Orthorhombic Sc2Pt5Zn from first principles

The starting structure is a guess, made by putting other elements into another crystal's structure, and relaxing or resizing it with learned potentials.

Method
r2SCAN: meta-GGA DFT (our DFT code), gave the structure
PBEsol: plane-wave DFT (our DFT code), relaxed for itself
MACE-MPA-0: machine-learned potential, relaxed for itself

Computing times, on virtual CPUs of a shared AMD EPYC server
Method | k-points | One run
r2SCAN (our DFT code) | 6×3×8 | 1.9 min on 1 CPU
r2SCAN (VASP) | 6×3×8 | not given
PBEsol (our DFT code) | 6×3×8 | 98 s on 1 CPU
r2SCAN+SOC (our DFT code) | 6×3×8 | 2.2 min on 4 CPUs
OFR2 (VASP) | 6×3×8 | not given
HSEsol (our DFT code) | 6×3×8 | 3.5 min on 12 CPUs
HSE06 (our DFT code) | 6×3×8 | 3.3 min on 12 CPUs
MACE-MPA-0 | n/a | under 1 s on 1 CPU
One run is the wall time to compute the 16-atom cell from scratch, at fixed geometry with those k-points, plus any analysis of its bands, orbitals and charges, which differs between methods.

The density of states is a broadened average over interpolated bands, and can be 20% or more from the value at the Fermi level itself.

Structure
{"space_group": "Pbam (No. 55)", "abc_angstrom": [5.591, 11.102, 4.03], "angles": [90, 90, 90], "sites": [["Sc", "4g", 0.2133, 0.1343, 0], ["Zn", "2d", 0, 0.5, 0.5], ["Pt", "2b", 0, 0, 0.5], ["Pt", "4g", 0.2176, 0.3854, 0], ["Pt", "4h", 0.4647, 0.2467, 0.5]]}

Stability
At 0 K, PBEsol finds no imaginary vibration at the zone centre.

Properties
Property | r2SCAN | PBEsol | MACE-MPA-0
Formation energy (eV/atom) | −1.141 | −1.068 | −1.035
Volume per atom (Å³) | 15.64 | 15.33 | 16.04
Bulk modulus (GPa) | n/a | 203 | 189
Density of states within 0.4 eV of E_F (states/eV per atom) | 0.15 | 0.15 | n/a
Shear modulus (GPa) | n/a | 95 | 73
Debye temperature from elasticity (K) | n/a | 334 | 296
Highest phonon at Γ (cm⁻¹) | n/a | 266 | 245

It has no band gap in r2SCAN. It has none in HSEsol or HSE06 either.